Relaxed structures: P42/mnm ZnF2(100) on Fm-3m HgF2(110)

3 cells of ZnF2(100) on 2 of HgF2(110), with [01-1] along [001]; the film is strained by +2.1% and −3.4% in the plane and +1.1% along its normal. The learned potential PET-MAD placed the film on the substrate, for up to three pairs of terminations. DFT then relaxed up to 6 Å on each side of the interface, with the rest of the substrate held and the rest of the film rigid, and the same atoms of each slab alone.

The interface (96 F, 24 Hg and 24 Zn atoms), relaxed in r2SCAN+rVV10:
144
Lattice="0 5.54 0 -7.8347 0 0 0 0 56" pbc="T T F"
F -7.446 1.44 7.01
F -3.529 1.44 7.01
F -4.311 4.096 7.018
F -0.393 4.096 7.018
Hg -5.877 2.766 7.129
Hg -1.959 2.766 7.129
F -5.686 1.333 9.137
F -1.769 1.333 9.137
F -6.068 4.19 9.143
F -2.151 4.19 9.143
Hg -3.922 5.534 9.065
Hg -0.005 5.534 9.065
F -7.764 1.396 11.094
F -3.847 1.396 11.094
Hg -5.875 2.77 11.098
Hg -1.957 2.77 11.098
F -3.988 4.145 11.096
F -0.071 4.145 11.096
Hg -3.917 0 13.048
Hg 0 0 13.048
F -5.876 1.385 13.048
F -1.959 1.385 13.048
F -5.876 4.155 13.048
F -1.959 4.155 13.048
F -3.917 1.385 15.006
F 0 1.385 15.006
Hg -5.876 2.77 15.006
Hg -1.959 2.77 15.006
F -3.917 4.155 15.006
F 0 4.155 15.006
Hg -3.917 0 16.965
Hg 0 0 16.965
F -5.876 1.385 16.965
F -1.959 1.385 16.965
F -5.876 4.155 16.965
F -1.959 4.155 16.965
F -3.917 1.385 18.924
F 0 1.385 18.924
Hg -5.876 2.77 18.924
Hg -1.959 2.77 18.924
F -3.917 4.155 18.924
F 0 4.155 18.924
Hg -3.917 0 20.882
Hg 0 0 20.882
F -5.876 1.385 20.882
F -1.959 1.385 20.882
F -5.876 4.155 20.882
F -1.959 4.155 20.882
F -3.917 1.385 22.841
F 0 1.385 22.841
Hg -5.876 2.77 22.841
Hg -1.959 2.77 22.841
F -3.917 4.155 22.841
F 0 4.155 22.841
F -5.917 1.349 24.682
F -1.956 4.16 24.718
F -5.881 4.178 24.822
Hg -3.894 5.485 24.786
Hg -0.028 5.495 24.825
F -1.96 1.355 24.886
Hg -5.905 2.688 26.615
F -3.767 3.72 26.635
F -0.18 3.963 26.717
F -4.319 0.996 26.823
F -7.537 1.155 26.91
Hg -1.862 2.49 26.892
F -1.968 0.476 27.912
F -5.999 4.004 28.438
Hg -3.929 5.029 28.554
Hg -0.09 5.207 28.837
F -1.865 3.56 29.106
F -3.736 1.1 30.172
F -6.383 0.233 30.404
F -0.95 1.409 30.362
F -4.119 3.791 30.489
Zn -2.523 2.588 30.764
Zn -7.239 1.628 31.572
Zn -4.541 5.42 31.594
F -0.029 3.36 32.072
F -5.403 1.525 32.344
F -2.769 5.126 32.33
F -2.786 2.31 32.697
F -5.4 4.268 32.941
F -0.154 0.519 32.984
Zn -7.291 4.301 33.743
Zn -2.042 0.626 33.768
Zn -4.579 2.588 33.765
F -6.481 2.66 34.641
F -3.874 0.888 34.661
F -1.244 4.49 34.666
F -1.267 1.75 35.216
F -3.84 3.636 35.22
F -6.484 5.427 35.242
Zn -7.252 1.582 36.122
Zn -2.029 3.429 36.122
Zn -4.641 5.275 36.122
F -5.428 1.396 37.041
F -0.205 3.243 37.041
F -2.816 5.089 37.041
F -0.206 0.474 37.572
F -2.818 2.32 37.572
F -5.429 4.167 37.572
Zn -2.03 0.659 38.491
Zn -4.642 2.506 38.491
Zn -7.253 4.353 38.491
F -3.853 0.846 39.409
F -6.464 2.693 39.409
F -1.241 4.54 39.409
F -1.24 1.769 39.939
F -3.852 3.615 39.939
F -6.463 5.462 39.939
Zn -7.252 1.582 40.859
Zn -2.029 3.429 40.859
Zn -4.641 5.275 40.859
F -5.428 1.396 41.778
F -0.205 3.243 41.778
F -2.816 5.089 41.778
F -0.206 0.474 42.309
F -2.818 2.32 42.309
F -5.429 4.167 42.309
Zn -2.03 0.659 43.228
Zn -4.642 2.506 43.228
Zn -7.253 4.353 43.228
F -3.868 0.83 44.116
F -6.48 2.677 44.116
F -1.257 4.524 44.116
F -1.258 1.748 44.704
F -3.87 3.595 44.704
F -6.482 5.441 44.704
Zn -7.251 1.582 45.589
Zn -2.028 3.429 45.589
Zn -4.639 5.275 45.589
F -5.382 1.453 46.444
F -0.159 3.299 46.444
F -2.771 5.146 46.444
F -0.136 0.569 47.132
F -2.748 2.416 47.132
F -5.359 4.263 47.132
Zn -2.057 0.618 47.992
Zn -4.668 2.465 47.992
Zn -7.28 4.312 47.992
F -3.707 1.056 48.931
F -6.318 2.902 48.931
F -1.095 4.749 48.931

The strained slab of P42/mnm ZnF2(100) alone (48 F and 24 Zn atoms), relaxed in r2SCAN+rVV10:
72
Lattice="0 5.54 0 -7.8347 0 0 0 0 32" pbc="T T F"
F -6.385 0.017 6.754
F -1.162 1.863 6.754
F -3.774 3.709 6.754
Zn -7.352 1.419 7.694
Zn -2.129 3.266 7.693
Zn -4.741 5.112 7.694
F -5.417 1.39 8.537
F -0.194 3.237 8.537
F -2.806 5.083 8.537
F -0.228 0.418 9.239
F -2.84 2.265 9.238
F -5.452 4.111 9.239
Zn -2.1 0.542 10.09
Zn -4.711 2.388 10.09
Zn -7.323 4.235 10.089
F -3.946 0.701 10.97
F -6.557 2.549 10.971
F -1.335 4.395 10.97
F -1.333 1.627 11.566
F -3.944 3.474 11.566
F -6.556 5.32 11.566
Zn -7.325 1.462 12.451
Zn -2.102 3.308 12.451
Zn -4.714 5.155 12.451
F -5.501 1.276 13.37
F -0.278 3.122 13.37
F -2.89 4.969 13.37
F -0.279 0.353 13.9
F -2.891 2.2 13.9
F -5.503 4.047 13.9
Zn -2.104 0.539 14.819
Zn -4.715 2.386 14.819
Zn -7.327 4.232 14.819
F -3.926 0.726 15.738
F -6.538 2.573 15.738
F -1.315 4.419 15.738
F -1.313 1.648 16.268
F -3.925 3.495 16.268
F -6.536 5.342 16.268
Zn -7.325 1.462 17.188
Zn -2.102 3.308 17.188
Zn -4.714 5.155 17.188
F -5.501 1.276 18.107
F -0.278 3.122 18.107
F -2.89 4.969 18.107
F -0.279 0.353 18.637
F -2.891 2.2 18.637
F -5.503 4.047 18.637
Zn -2.104 0.539 19.556
Zn -4.715 2.386 19.556
Zn -7.327 4.232 19.556
F -3.942 0.71 20.445
F -6.553 2.557 20.445
F -1.33 4.403 20.445
F -1.332 1.628 21.033
F -3.943 3.474 21.033
F -6.555 5.321 21.033
Zn -7.324 1.462 21.918
Zn -2.101 3.308 21.918
Zn -4.713 5.155 21.918
F -5.456 1.332 22.772
F -0.233 3.179 22.772
F -2.844 5.026 22.772
F -0.21 0.449 23.461
F -2.821 2.296 23.461
F -5.433 4.143 23.461
Zn -2.13 0.498 24.32
Zn -4.742 2.345 24.32
Zn -7.353 4.191 24.32
F -3.78 0.936 25.259
F -6.391 2.782 25.259
F -1.168 4.629 25.259
